Relaxed structures from a DFT study of TaF2 adsorbed on Al-terminated Al3Ta(110)

They can include metastable forms and reference structures, such as a clean host or a free molecule. Learned potentials proposed many of the starting structures, and made any amorphous part.

A slab (Al66F2Ta19), relaxed in rev-vdW-DF2 with the first 48 atoms held:
87
Lattice="10.8783 0 0 -2.7196 12.8247 0 0 0 25" pbc="T T F"
Al 1.36 2.138 6
Al 4.079 2.138 6
Al 6.799 2.138 6
Al 9.518 2.138 6
Al -1.36 6.412 6
Al 1.36 6.412 6
Al 4.079 6.412 6
Al 6.799 6.412 6
Al -1.36 10.687 6
Al 1.36 10.687 6
Al 4.079 10.687 6
Al 6.799 10.687 6
Al 0 0 7.36
Ta 2.72 0 7.36
Al 5.439 0 7.36
Ta 8.159 0 7.36
Ta 0 4.275 7.36
Al 2.72 4.275 7.36
Ta 5.439 4.275 7.36
Al 8.159 4.275 7.36
Al 0 8.55 7.36
Ta 2.72 8.55 7.36
Al 5.439 8.55 7.36
Ta 8.159 8.55 7.36
Al 1.36 2.138 8.72
Al 4.079 2.138 8.72
Al 6.799 2.138 8.72
Al 9.518 2.138 8.72
Al -1.36 6.412 8.72
Al 1.36 6.412 8.72
Al 4.079 6.412 8.72
Al 6.799 6.412 8.72
Al -1.36 10.687 8.72
Al 1.36 10.687 8.72
Al 4.079 10.687 8.72
Al 6.799 10.687 8.72
Ta 0 0 10.079
Al 2.72 0 10.079
Ta 5.439 0 10.079
Al 8.159 0 10.079
Al 0 4.275 10.079
Ta 2.72 4.275 10.079
Al 5.439 4.275 10.079
Ta 8.159 4.275 10.079
Ta 0 8.55 10.079
Al 2.72 8.55 10.079
Ta 5.439 8.55 10.079
Al 8.159 8.55 10.079
Al 1.358 2.142 11.41
Al 4.076 2.143 11.43
Al 6.799 2.133 11.407
Al 9.517 2.139 11.417
Al -1.356 6.41 11.414
Al 1.363 6.415 11.414
Al 4.087 6.411 11.412
Al 6.807 6.413 11.412
Al -1.361 10.683 11.411
Al 1.356 10.682 11.429
Al 4.078 10.693 11.408
Al 6.797 10.685 11.416
Ta 2.728 0.001 12.745
Ta 8.161 0 12.79
Ta 0.011 4.274 12.792
Ta 5.462 4.275 12.779
Ta 2.739 8.548 12.78
Ta 8.171 8.551 12.792
Al 0.004 0.001 12.977
Al 5.442 0 12.979
Al 2.724 4.286 12.986
Al 8.178 4.286 13.002
Al 0.006 8.54 12.986
Al 5.457 8.538 13.004
Al 1.381 2.121 14.052
Al 9.543 2.132 14.061
Al 6.835 2.152 14.055
Al 4.127 2.269 14.144
Al -1.343 6.414 14.057
Al 1.38 6.414 14.058
Al 4.096 6.411 14.056
Al 6.811 6.41 14.053
Al 1.407 10.556 14.144
Al -1.34 10.705 14.051
Al 4.117 10.673 14.054
Al 6.822 10.693 14.061
Ta 3.495 0.001 15.463
F 2.377 12.823 16.485
F 1.997 0.002 16.618

A slab (Al66F2Ta19), relaxed in rev-vdW-DF2 with the first 48 atoms held:
87
Lattice="10.8783 0 0 -2.7196 12.8247 0 0 0 25" pbc="T T F"
Al 1.36 2.138 6
Al 4.079 2.138 6
Al 6.799 2.138 6
Al 9.518 2.138 6
Al -1.36 6.412 6
Al 1.36 6.412 6
Al 4.079 6.412 6
Al 6.799 6.412 6
Al -1.36 10.687 6
Al 1.36 10.687 6
Al 4.079 10.687 6
Al 6.799 10.687 6
Al 0 0 7.36
Ta 2.72 0 7.36
Al 5.439 0 7.36
Ta 8.159 0 7.36
Ta 0 4.275 7.36
Al 2.72 4.275 7.36
Ta 5.439 4.275 7.36
Al 8.159 4.275 7.36
Al 0 8.55 7.36
Ta 2.72 8.55 7.36
Al 5.439 8.55 7.36
Ta 8.159 8.55 7.36
Al 1.36 2.138 8.72
Al 4.079 2.138 8.72
Al 6.799 2.138 8.72
Al 9.518 2.138 8.72
Al -1.36 6.412 8.72
Al 1.36 6.412 8.72
Al 4.079 6.412 8.72
Al 6.799 6.412 8.72
Al -1.36 10.687 8.72
Al 1.36 10.687 8.72
Al 4.079 10.687 8.72
Al 6.799 10.687 8.72
Ta 0 0 10.079
Al 2.72 0 10.079
Ta 5.439 0 10.079
Al 8.159 0 10.079
Al 0 4.275 10.079
Ta 2.72 4.275 10.079
Al 5.439 4.275 10.079
Ta 8.159 4.275 10.079
Ta 0 8.55 10.079
Al 2.72 8.55 10.079
Ta 5.439 8.55 10.079
Al 8.159 8.55 10.079
Al 1.352 2.139 11.413
Al 4.076 2.135 11.414
Al 6.796 2.139 11.414
Al 9.511 2.136 11.412
Al -1.36 6.417 11.407
Al 1.363 6.406 11.43
Al 4.081 6.408 11.41
Al 6.801 6.411 11.417
Al -1.359 10.682 11.408
Al 1.363 10.693 11.429
Al 4.08 10.692 11.41
Al 6.801 10.689 11.416
Ta 2.71 8.549 12.746
Ta 2.7 0.002 12.78
Ta -0.023 4.275 12.779
Ta 5.428 4.276 12.792
Ta 8.156 8.55 12.789
Ta 5.427 12.823 12.792
Al 5.433 0.01 12.986
Al 10.86 0.011 13.004
Al 2.714 4.264 12.986
Al 8.139 4.264 13.002
Al 5.435 8.549 12.977
Al -0.003 8.55 12.979
Al 1.343 2.139 14.056
Al 4.059 2.136 14.058
Al 6.781 2.136 14.057
Al 9.506 2.14 14.053
Al 1.311 6.28 14.144
Al 4.058 6.429 14.051
Al 6.774 6.418 14.061
Al 9.482 6.399 14.055
Al -1.398 10.701 14.054
Al 4.059 10.67 14.051
Al 6.775 10.681 14.061
Al 1.313 10.819 14.144
Ta 1.942 8.55 15.462
F 0.34 8.554 16.483
F 3.44 8.547 16.618

A slab (Al66F2Ta19), relaxed in rev-vdW-DF2 with the first 48 atoms held:
87
Lattice="10.8783 0 0 -2.7196 12.8247 0 0 0 25" pbc="T T F"
Al 1.36 2.138 6
Al 4.079 2.138 6
Al 6.799 2.138 6
Al 9.518 2.138 6
Al -1.36 6.412 6
Al 1.36 6.412 6
Al 4.079 6.412 6
Al 6.799 6.412 6
Al -1.36 10.687 6
Al 1.36 10.687 6
Al 4.079 10.687 6
Al 6.799 10.687 6
Al 0 0 7.36
Ta 2.72 0 7.36
Al 5.439 0 7.36
Ta 8.159 0 7.36
Ta 0 4.275 7.36
Al 2.72 4.275 7.36
Ta 5.439 4.275 7.36
Al 8.159 4.275 7.36
Al 0 8.55 7.36
Ta 2.72 8.55 7.36
Al 5.439 8.55 7.36
Ta 8.159 8.55 7.36
Al 1.36 2.138 8.72
Al 4.079 2.138 8.72
Al 6.799 2.138 8.72
Al 9.518 2.138 8.72
Al -1.36 6.412 8.72
Al 1.36 6.412 8.72
Al 4.079 6.412 8.72
Al 6.799 6.412 8.72
Al -1.36 10.687 8.72
Al 1.36 10.687 8.72
Al 4.079 10.687 8.72
Al 6.799 10.687 8.72
Ta 0 0 10.079
Al 2.72 0 10.079
Ta 5.439 0 10.079
Al 8.159 0 10.079
Al 0 4.275 10.079
Ta 2.72 4.275 10.079
Al 5.439 4.275 10.079
Ta 8.159 4.275 10.079
Ta 0 8.55 10.079
Al 2.72 8.55 10.079
Ta 5.439 8.55 10.079
Al 8.159 8.55 10.079
Al 1.358 2.142 11.416
Al 4.079 2.138 11.417
Al 6.801 2.133 11.416
Al 9.518 2.138 11.417
Al -1.359 6.407 11.408
Al 4.085 6.402 11.406
Al 6.801 6.409 11.398
Al -1.362 10.691 11.398
Al 1.355 10.697 11.406
Al 6.798 10.693 11.408
Al 1.359 6.413 11.451
Al 4.08 10.687 11.451
Ta 0.001 4.279 12.788
Ta 5.443 4.286 12.799
Ta 2.72 8.55 12.758
Ta 8.159 8.55 12.776
Ta -0.004 12.814 12.799
Ta 5.438 12.82 12.788
Al -0.012 8.562 12.95
Al 10.869 0.01 13.002
Al 2.719 4.283 13.031
Al 8.169 4.265 13.002
Al 5.451 8.538 12.95
Al 2.721 12.817 13.031
Al 6.849 6.405 14.023
Al -1.409 10.694 14.023
Al 1.361 2.136 14.059
Al 4.08 2.137 14.06
Al 6.798 2.139 14.059
Al 9.519 2.137 14.052
Al -1.353 6.415 14.054
Al 4.137 6.359 14.112
Al 1.303 10.739 14.112
Al 6.793 10.684 14.054
Al 1.347 6.394 14.18
Al 4.093 10.707 14.181
Ta 2.722 8.551 15.348
F 4.159 7.285 15.944
F 1.282 9.813 15.945

A slab (Al66F2Ta19), relaxed in rev-vdW-DF2 with the first 48 atoms held:
87
Lattice="10.8783 0 0 -2.7196 12.8247 0 0 0 25" pbc="T T F"
Al 1.36 2.138 6
Al 4.079 2.138 6
Al 6.799 2.138 6
Al 9.518 2.138 6
Al -1.36 6.412 6
Al 1.36 6.412 6
Al 4.079 6.412 6
Al 6.799 6.412 6
Al -1.36 10.687 6
Al 1.36 10.687 6
Al 4.079 10.687 6
Al 6.799 10.687 6
Al 0 0 7.36
Ta 2.72 0 7.36
Al 5.439 0 7.36
Ta 8.159 0 7.36
Ta 0 4.275 7.36
Al 2.72 4.275 7.36
Ta 5.439 4.275 7.36
Al 8.159 4.275 7.36
Al 0 8.55 7.36
Ta 2.72 8.55 7.36
Al 5.439 8.55 7.36
Ta 8.159 8.55 7.36
Al 1.36 2.138 8.72
Al 4.079 2.138 8.72
Al 6.799 2.138 8.72
Al 9.518 2.138 8.72
Al -1.36 6.412 8.72
Al 1.36 6.412 8.72
Al 4.079 6.412 8.72
Al 6.799 6.412 8.72
Al -1.36 10.687 8.72
Al 1.36 10.687 8.72
Al 4.079 10.687 8.72
Al 6.799 10.687 8.72
Ta 0 0 10.079
Al 2.72 0 10.079
Ta 5.439 0 10.079
Al 8.159 0 10.079
Al 0 4.275 10.079
Ta 2.72 4.275 10.079
Al 5.439 4.275 10.079
Ta 8.159 4.275 10.079
Ta 0 8.55 10.079
Al 2.72 8.55 10.079
Ta 5.439 8.55 10.079
Al 8.159 8.55 10.079
Al 4.078 2.129 11.411
Al 6.801 2.129 11.41
Al 1.372 6.424 11.413
Al 4.082 6.413 11.394
Al 6.797 6.413 11.395
Al 9.506 6.425 11.412
Al -1.358 10.686 11.418
Al 1.358 10.68 11.417
Al 4.079 10.685 11.414
Al 6.797 10.691 11.414
Al 1.363 2.136 11.463
Al 9.515 2.136 11.465
Ta -0.001 4.34 12.705
Ta 2.724 0 12.781
Ta 8.151 0.001 12.778
Ta 5.441 4.26 12.786
Ta 2.723 8.53 12.8
Ta 8.153 8.544 12.806
Al -0.001 0.006 12.973
Al 2.719 4.247 12.984
Al 8.161 4.247 12.991
Al 5.437 8.566 12.99
Al 2.718 12.792 12.985
Al 0 8.511 13.06
Al 4.117 6.413 14.015
Al 6.76 6.417 14.015
Al 4.09 2.107 14.062
Al 6.788 2.105 14.062
Al 1.437 6.431 14.142
Al 9.439 6.44 14.142
Al -1.35 10.688 14.06
Al 1.353 10.681 14.06
Al 4.078 10.681 14.055
Al 6.793 10.688 14.057
Al 1.385 2.03 14.285
Al 9.488 2.025 14.289
Ta -0.011 4.185 15.213
F 1.355 5.673 15.883
F 9.518 5.685 15.884

A slab (Al66F2Ta19), relaxed in rev-vdW-DF2 with the first 48 atoms held:
87
Lattice="10.8783 0 0 -2.7196 12.8247 0 0 0 25" pbc="T T F"
Al 1.36 2.138 6
Al 4.079 2.138 6
Al 6.799 2.138 6
Al 9.518 2.138 6
Al -1.36 6.412 6
Al 1.36 6.412 6
Al 4.079 6.412 6
Al 6.799 6.412 6
Al -1.36 10.687 6
Al 1.36 10.687 6
Al 4.079 10.687 6
Al 6.799 10.687 6
Al 0 0 7.36
Ta 2.72 0 7.36
Al 5.439 0 7.36
Ta 8.159 0 7.36
Ta 0 4.275 7.36
Al 2.72 4.275 7.36
Ta 5.439 4.275 7.36
Al 8.159 4.275 7.36
Al 0 8.55 7.36
Ta 2.72 8.55 7.36
Al 5.439 8.55 7.36
Ta 8.159 8.55 7.36
Al 1.36 2.138 8.72
Al 4.079 2.138 8.72
Al 6.799 2.138 8.72
Al 9.518 2.138 8.72
Al -1.36 6.412 8.72
Al 1.36 6.412 8.72
Al 4.079 6.412 8.72
Al 6.799 6.412 8.72
Al -1.36 10.687 8.72
Al 1.36 10.687 8.72
Al 4.079 10.687 8.72
Al 6.799 10.687 8.72
Ta 0 0 10.079
Al 2.72 0 10.079
Ta 5.439 0 10.079
Al 8.159 0 10.079
Al 0 4.275 10.079
Ta 2.72 4.275 10.079
Al 5.439 4.275 10.079
Ta 8.159 4.275 10.079
Ta 0 8.55 10.079
Al 2.72 8.55 10.079
Ta 5.439 8.55 10.079
Al 8.159 8.55 10.079
Al 4.082 2.146 11.399
Al 6.805 2.142 11.409
Al 9.525 2.139 11.414
Al 1.356 6.41 11.417
Al 4.077 6.414 11.412
Al 6.795 6.412 11.411
Al 9.516 6.414 11.417
Al -1.361 10.679 11.408
Al 1.361 10.687 11.433
Al 4.08 10.685 11.409
Al 6.797 10.688 11.396
Al 1.364 2.139 11.464
Ta 8.16 0.002 12.782
Ta -0.007 4.266 12.795
Ta 5.437 4.277 12.779
Ta 2.711 8.547 12.795
Ta 8.144 8.565 12.794
Ta 0.017 12.813 12.757
Al 0.003 -0.001 12.977
Al 5.453 0.013 12.964
Al 2.712 4.287 12.988
Al 8.154 4.284 13.009
Al 5.423 8.54 13.003
Al -0.008 8.554 13.022
Al 4.086 2.201 14.037
Al 6.735 10.677 14.019
Al 6.801 2.143 14.054
Al 9.498 2.144 14.062
Al 1.347 6.412 14.063
Al 4.079 6.411 14.055
Al 6.796 6.42 14.052
Al 9.512 6.413 14.059
Al -1.433 10.617 14.115
Al 1.344 10.68 14.108
Al 4.061 10.69 14.052
Al 1.346 2.192 14.254
Ta 2.582 0.028 15.401
F -1.536 11.518 15.952
F 4.108 0.524 16.426
